Relaxed crystal structures

K3GdI6 (C2), relaxed in r2SCAN+rVV10:
{"group": "C2", "cell": {"a": 8.481, "b": 14.394, "c": 8.175, "beta": 111.05}, "sites": [["K", "2a", 0, 0, 0], ["K", "2a", 0, 0.3288, 0], ["K", "2b", 0, 0.8456, 0.5], ["Gd", "2a", 0, 0.6626, 0], ["I", "4c", 0.2109, 0.6625, 0.7634], ["I", "4c", 0.2322, 0.8121, 0.2349], ["I", "4c", 0.2314, 0.5144, 0.2389]]}

KGd3S4F2 (P-3m1), relaxed in r2SCAN+rVV10:
{"group": "P-3m1", "cell": {"a": 4.059, "c": 15.719}, "sites": [["K", "1b", 0, 0, 0.5], ["Gd", "1a", 0, 0, 0], ["Gd", "2d", "1/3", "2/3", 0.2684], ["S", "2c", 0, 0, 0.1762], ["S", "2d", "1/3", "2/3", 0.6358], ["F", "2d", "1/3", "2/3", 0.0228]]}

KGd3O4Br2 (P4/mmm), relaxed in r2SCAN+rVV10:
{"group": "P4/mmm", "cell": {"a": 3.926, "c": 12.978}, "sites": [["K", "1d", 0.5, 0.5, 0.5], ["Gd", "1a", 0, 0, 0], ["Gd", "2h", 0.5, 0.5, 0.1821], ["O", "4i", 0, 0.5, 0.1079], ["Br", "2g", 0, 0, 0.3462]]}

KGd3O2NI3 (Fmmm), relaxed in r2SCAN+rVV10:
{"group": "Fmmm", "cell": {"a": 5.7, "b": 17.135, "c": 21.676}, "sites": [["K", "8h", 0, 0.348, 0], ["Gd", "8i", 0, 0, 0.202], ["Gd", "16m", 0, 0.3287, 0.2022], ["N", "8f", 0.25, 0.25, 0.25], ["O", "16k", 0.25, 0.081, 0.25], ["I", "8i", 0, 0, 0.392], ["I", "16m", 0, 0.1673, 0.1024]]}

KGd3O2NI3 (C2/m), relaxed in r2SCAN+rVV10:
{"group": "C2/m", "cell": {"a": 22.058, "b": 4.044, "c": 12.079, "beta": 100.62}, "sites": [["K", "4i", 0.0015, 0, 0.3139], ["Gd", "4i", 0.2004, 0, 0.066], ["Gd", "4i", 0.2047, 0, 0.4031], ["Gd", "4i", 0.201, 0, 0.7308], ["N", "4i", 0.2461, 0, 0.5873], ["O", "4i", 0.2519, 0, 0.2402], ["O", "4i", 0.2527, 0, 0.9216], ["I", "4i", 0.6069, 0, 0.2006], ["I", "4i", 0.5982, 0, 0.5368], ["I", "4i", 0.6061, 0, 0.8706]]}

KBaGd2ONI4 (C2/m), relaxed in r2SCAN+rVV10:
{"group": "C2/m", "cell": {"a": 38.634, "b": 5.777, "c": 5.785, "beta": 90.2}, "sites": [["K", "4i", 0.2549, 0, 0.7501], ["Ba", "4i", 0.14, 0, 0.748], ["Gd", "4i", 0.025, 0, 0.7601], ["Gd", "4i", 0.5258, 0, 0.2411], ["N", "4g", 0, 0.2504, 0], ["O", "4h", 0, 0.2505, 0.5], ["I", "4i", 0.0842, 0, 0.2471], ["I", "4i", 0.5842, 0, 0.7487], ["I", "4i", 0.1945, 0, 0.2491], ["I", "4i", 0.6946, 0, 0.749]]}

KGd2ONI2 (Cmme), relaxed in r2SCAN+rVV10:
{"group": "Cmme", "cell": {"a": 5.774, "b": 21.736, "c": 5.784}, "sites": [["K", "4g", 0, 0.25, 0.2497], ["Gd", "8m", 0, 0.0452, 0.2595], ["O", "4a", 0.25, 0, 0], ["N", "4b", 0.25, 0, 0.5], ["I", "8m", 0, 0.1501, 0.7495]]}

KGd3O2NBr3 (Fmmm), relaxed in r2SCAN+rVV10:
{"group": "Fmmm", "cell": {"a": 5.553, "b": 16.698, "c": 20.408}, "sites": [["K", "8h", 0, 0.3503, 0], ["Gd", "8i", 0, 0, 0.1965], ["Gd", "16m", 0, 0.3287, 0.1971], ["N", "8f", 0.25, 0.25, 0.25], ["O", "16k", 0.25, 0.081, 0.25], ["Br", "8i", 0, 0, 0.3935], ["Br", "16m", 0, 0.1693, 0.1]]}

KLa2GdO4I2 (P4/mmm), relaxed in r2SCAN+rVV10:
{"group": "P4/mmm", "cell": {"a": 4.081, "c": 13.864}, "sites": [["K", "1d", 0.5, 0.5, 0.5], ["Gd", "1a", 0, 0, 0], ["La", "2h", 0.5, 0.5, 0.1734], ["O", "4i", 0, 0.5, 0.0993], ["I", "2g", 0, 0, 0.3444]]}

KGdAc2O4I2 (P4/mmm), relaxed in r2SCAN+rVV10:
{"group": "P4/mmm", "cell": {"a": 4.143, "c": 14.171}, "sites": [["K", "1d", 0.5, 0.5, 0.5], ["Gd", "1a", 0, 0, 0], ["Ac", "2h", 0.5, 0.5, 0.176], ["O", "4i", 0, 0.5, 0.0969], ["I", "2g", 0, 0, 0.3501]]}

KGd3O2NI3 (C2/m), relaxed in HSEsol:
{"group": "C2/m", "cell": {"a": 22.125, "b": 4.024, "c": 11.992, "beta": 100.78}, "sites": [["K", "4i", -0.001, 0, 0.3105], ["Gd", "4i", 0.2015, 0, 0.0699], ["Gd", "4i", 0.2028, 0, 0.3949], ["Gd", "4i", 0.2042, 0, 0.7363], ["N", "4i", 0.2486, 0, 0.2486], ["O", "4i", 0.2506, 0, 0.5808], ["O", "4i", 0.2522, 0, 0.9212], ["I", "4i", 0.606, 0, 0.2054], ["I", "4i", 0.6011, 0, 0.5339], ["I", "4i", 0.6079, 0, 0.8684]]}

K2Gd2Y2O3NI5 (C2/m), relaxed in HSEsol:
{"group": "C2/m", "cell": {"a": 48.803, "b": 4.022, "c": 8.024, "beta": 94.68}, "sites": [["K", "4i", 0.5444, 0, 0.2721], ["K", "4i", 0.5441, 0, 0.7719], ["Gd", "4i", 0.6364, 0, 0.3179], ["Gd", "4i", 0.6365, 0, 0.8179], ["Y", "4i", 0.1778, 0, 0.0972], ["Y", "4i", 0.1778, 0, 0.5796], ["N", "4i", 0.1559, 0, 0.3276], ["O", "4i", 0.1547, 0, 0.8269], ["O", "4i", 0.6557, 0, 0.0728], ["O", "4i", 0.6558, 0, 0.5821], ["I", "2a", 0, 0, 0], ["I", "2c", 0, 0, 0.5], ["I", "4i", 0.0891, 0, 0.042], ["I", "4i", 0.0891, 0, 0.5463], ["I", "4i", 0.7167, 0, 0.3575], ["I", "4i", 0.7146, 0, 0.8571]]}

KGd3O2NI3 (Fmmm), relaxed in HSEsol:
{"group": "Fmmm", "cell": {"a": 5.669, "b": 17.043, "c": 21.752}, "sites": [["K", "8h", 0, 0.35, 0], ["Gd", "8i", 0, 0, 0.2028], ["Gd", "16m", 0, 0.3288, 0.2029], ["N", "8f", 0.25, 0.25, 0.25], ["O", "16k", 0.25, 0.081, 0.25], ["I", "8i", 0, 0, 0.3904], ["I", "16m", 0, 0.1677, 0.1036]]}

KGd2YO4I2 (P4/mmm), relaxed in r2SCAN+rVV10:
{"group": "P4/mmm", "cell": {"a": 3.972, "c": 13.573}, "sites": [["K", "1d", 0.5, 0.5, 0.5], ["Y", "1a", 0, 0, 0], ["Gd", "2h", 0.5, 0.5, 0.1696], ["O", "4i", 0, 0.5, 0.1003], ["I", "2g", 0, 0, 0.338]]}
